Relaxed surfaces of NaPd3PbTl4 (P6/mmm)

Miller indices refer to the conventional cell with roughly a = 5.7 Å, c = 7.9 Å. A slab's termination, or an adsorbate's site, needn't be the most stable one. Unless it was free, the lattice is the bulk crystal's, which may come from another functional.

A (0001) slab (4 Na, 4 Pb, 12 Pd and 16 Tl atoms), relaxed in r2SCAN with the first 10 atoms held:
36
Lattice="5.6722 0 0 0 9.8246 0 0 0 30.6578" pbc="T T F"
Tl 2.836 1.637 13.757
Tl 0 3.275 13.757
Tl 0 6.55 13.757
Tl 2.836 8.187 13.757
Na 0 0 15.329
Na 2.836 4.912 15.329
Tl 2.836 1.637 16.901
Tl 0 3.275 16.901
Tl 0 6.55 16.901
Tl 2.836 8.187 16.901
Na 0 0 8.098
Tl 0 3.295 8.942
Tl 0 6.53 8.942
Tl 2.836 1.657 8.973
Tl 2.836 8.168 8.973
Pb 2.836 4.912 11.249
Pd 2.836 0 11.366
Pd 1.424 2.463 11.367
Pd 4.249 2.463 11.367
Pd 0 4.912 11.364
Pd 1.424 7.362 11.367
Pd 4.249 7.362 11.367
Pb 0 0 11.631
Pb 2.836 4.912 19.027
Pd 2.836 0 19.294
Pd 1.412 2.449 19.291
Pd 4.26 2.449 19.291
Pd 0 4.912 19.292
Pd 1.412 7.375 19.291
Pd 4.26 7.375 19.291
Pb 0 0 19.409
Tl 2.836 1.618 21.715
Tl 0 3.255 21.685
Tl 0 6.569 21.685
Tl 2.836 8.207 21.715
Na 2.836 4.912 22.559

A (0001) slab (2 Na, 2 Pb, 6 Pd and 8 Tl atoms), relaxed in r2SCAN with the first 5 atoms held:
18
Lattice="5.6722 0 0 -2.8361 4.9123 0 0 0 29.0859" pbc="T T F"
Tl 2.836 1.637 13.757
Tl 0 3.275 13.757
Na 0 0 15.329
Tl 2.836 1.637 16.901
Tl 0 3.275 16.901
Na 0 0 8.236
Tl 2.836 1.637 8.962
Tl 0 3.275 8.962
Pd 2.836 0 11.342
Pd -1.418 2.456 11.342
Pd 1.418 2.456 11.342
Pb 0 0 11.691
Pd 2.836 0 19.268
Pd -1.418 2.456 19.268
Pd 1.418 2.456 19.268
Pb 0 0 19.476
Tl 2.836 1.637 21.715
Tl 0 3.275 21.715
